Relaxed point defects in ThCoGa (P-62m)

Each is one defect in a periodic cell, named by the atoms that it adds and removes. Nearby atoms may have rearranged, and its site needn't be the most stable one. Unless it was free, the lattice is the bulk crystal's, which may come from another functional.

One Th vacancy (Co18Ga18Th17, net moment 2.9 μB), relaxed in r2SCAN:
53
Lattice="3.4786 -6.0252 7.9571 -6.9573 0 7.9571 -3.4786 -6.0252 -7.9571" pbc="T T T"
Ga -2.67 -7.386 -5.994
Ga -2.67 -4.665 -5.994
Ga -5.175 -6.026 -5.917
Co -3.491 -6.026 -4.037
Ga -2.687 -7.408 -2.016
Ga -5.019 -6.026 -2.001
Ga -2.687 -4.643 -2.016
Th -1.568 -9.473 -0.015
Th -5.061 -8.383 0.004
Co -8.451 -6.026 -0.005
Co -3.32 -6.026 -0.009
Th -0.503 -6.026 -0.015
Th -5.061 -3.668 0.004
Th -1.568 -2.578 -0.015
Co -7.076 -7.425 1.663
Co -7.076 -4.626 1.663
Co 0.058 -8.113 1.949
Co 0.058 -3.938 1.949
Co -3.539 -10.002 2.031
Ga -2.685 -7.423 1.987
Ga -5.007 -6.026 2.003
Ga -2.685 -4.628 1.987
Co -3.539 -2.049 2.031
Th -0.591 -6.026 3.941
Th -1.452 -9.544 3.974
Th -4.914 -8.56 3.976
Th -7.497 -6.026 3.971
Co -3.45 -6.026 3.997
Th -4.914 -3.492 3.976
Th -1.452 -2.507 3.974
Co -6.911 -8.118 5.943
Ga 1.781 -6.026 5.899
Co -6.911 -3.933 5.943
Ga -6.168 -10.692 6.002
Co -0.041 -8.053 5.983
Ga -2.644 -7.411 5.995
Ga -5.041 -6.026 5.968
Ga -2.644 -4.64 5.995
Co -0.041 -3.998 5.983
Ga -6.168 -1.359 6.002
Co -3.603 -10.626 6.293
Co -3.603 -1.426 6.293
Th -4.945 -8.634 7.962
Co -3.425 -6.026 7.969
Th -0.585 -6.026 7.958
Th -4.945 -3.418 7.962
Ga -2.653 -7.392 9.939
Ga -2.653 -4.66 9.939
Ga -5.066 -6.026 9.952
Th -4.904 -8.561 11.939
Th -4.904 -3.49 11.939
Co -3.503 -6.026 11.966
Th -0.605 -6.026 11.99

One Co vacancy (Co17Ga18Th18), relaxed in r2SCAN:
53
Lattice="3.4786 -6.0252 7.9571 -6.9573 0 7.9571 -3.4786 -6.0252 -7.9571" pbc="T T T"
Ga -2.673 -7.421 -5.966
Ga -5.079 -6.027 -5.97
Ga -2.651 -4.737 -5.968
Co -3.475 -6.034 -3.976
Ga -2.694 -7.403 -1.974
Ga -5.079 -6.017 -1.995
Ga -2.672 -4.646 -1.999
Th -1.461 -9.535 -0.008
Th -4.947 -8.553 -0.011
Th -7.513 -6.033 -0.011
Co -3.485 -6.005 -0.001
Th -0.57 -6.018 -0.008
Th -4.941 -3.496 -0.016
Th -1.46 -2.531 -0.016
Co -0.014 -0.016 -0.001
Co -3.405 -9.992 1.991
Co -6.957 -8.034 1.998
Ga -2.777 -7.386 1.989
Ga -5.09 -6.025 1.991
Ga -2.68 -4.639 1.987
Co 0.006 -4.106 1.991
Co -7.038 -3.978 1.991
Co -3.479 -2.008 1.975
Th -1.464 -9.536 3.994
Th -4.947 -8.557 4.003
Th -7.509 -6.031 4.003
Co -3.488 -6.023 3.981
Th -0.569 -6.015 3.994
Th -4.934 -3.496 3.979
Th -1.462 -2.525 3.979
Co 0 -8.034 5.836
Ga -6.156 -10.682 5.983
Co -3.477 -10.048 5.969
Ga -2.688 -7.413 5.958
Ga -5.065 -6.016 5.983
Ga 1.881 -6.016 5.958
Ga -2.672 -4.643 5.962
Co -6.953 -4.012 5.969
Co -0.006 -4.015 5.969
Co -3.479 -2.008 5.974
Ga -6.164 -1.39 5.962
Co -6.957 -8.034 6.097
Th -4.926 -8.548 7.949
Th -0.557 -6.024 7.942
Th -4.934 -3.49 7.946
Co -3.458 -6.03 7.956
Ga -2.677 -7.41 9.944
Ga -5.008 -5.952 9.946
Ga -2.673 -4.629 9.948
Co -3.472 -6.018 11.938
Th -0.561 -6.029 11.936
Th -4.924 -8.55 11.951
Th -4.937 -3.487 11.96

One Ga vacancy (Co18Ga17Th18, net moment 3.2 μB), relaxed in r2SCAN:
53
Lattice="3.4786 -6.0252 7.9571 -6.9573 0 7.9571 -3.4786 -6.0252 -7.9571" pbc="T T T"
Ga -2.685 -7.41 -5.965
Ga -5.093 -6.03 -5.963
Ga -2.775 -4.663 -5.96
Co -3.495 -6.038 -3.953
Ga -2.676 -7.422 -1.988
Ga -5.086 -6.046 -1.959
Ga -2.697 -4.636 -1.976
Th -1.469 -9.55 -0.022
Th -4.932 -8.599 -0.016
Th -7.538 -6.015 -0.017
Th -0.545 -6.033 -0.009
Th -4.95 -3.501 0.019
Th -1.464 -2.527 -0.014
Co -0.01 -0.029 -0.002
Co -3.564 -6.046 0.086
Co -3.488 -10.085 1.996
Co 0.04 -8.075 1.992
Co -6.8 -7.79 1.993
Ga -2.641 -7.474 1.994
Co -4.885 -6.23 1.988
Ga -2.694 -4.638 1.987
Co 0.005 -4.007 1.974
Co -3.567 -2.066 1.984
Co -3.575 -6.05 3.892
Th -1.464 -9.542 4.021
Th -4.936 -8.601 4.008
Th -7.536 -6.013 4.016
Th -0.55 -6.025 3.973
Th -4.946 -3.494 3.972
Th -1.463 -2.528 3.98
Co -6.977 -4.021 5.848
Ga -5.093 -6.036 5.948
Ga -2.702 -4.644 5.945
Ga -6.159 -1.386 5.949
Ga -6.181 -10.682 5.979
Co -6.975 -8.033 5.965
Co -0.017 -8.032 5.983
Ga -2.686 -7.411 5.982
Ga 1.869 -6.038 5.958
Co -0.026 -4.017 5.967
Co -3.496 -2.03 5.962
Co -3.478 -10.034 6.094
Th -4.958 -8.542 7.947
Co -3.507 -6.008 7.939
Th -0.567 -6.033 7.934
Th -4.939 -3.485 7.93
Ga -2.672 -7.329 9.94
Ga -5.083 -6.015 9.938
Ga -2.675 -4.655 9.942
Co -3.489 -6.013 11.932
Th -4.942 -3.496 11.936
Th -4.961 -8.539 11.95
Th -0.559 -6.035 11.957
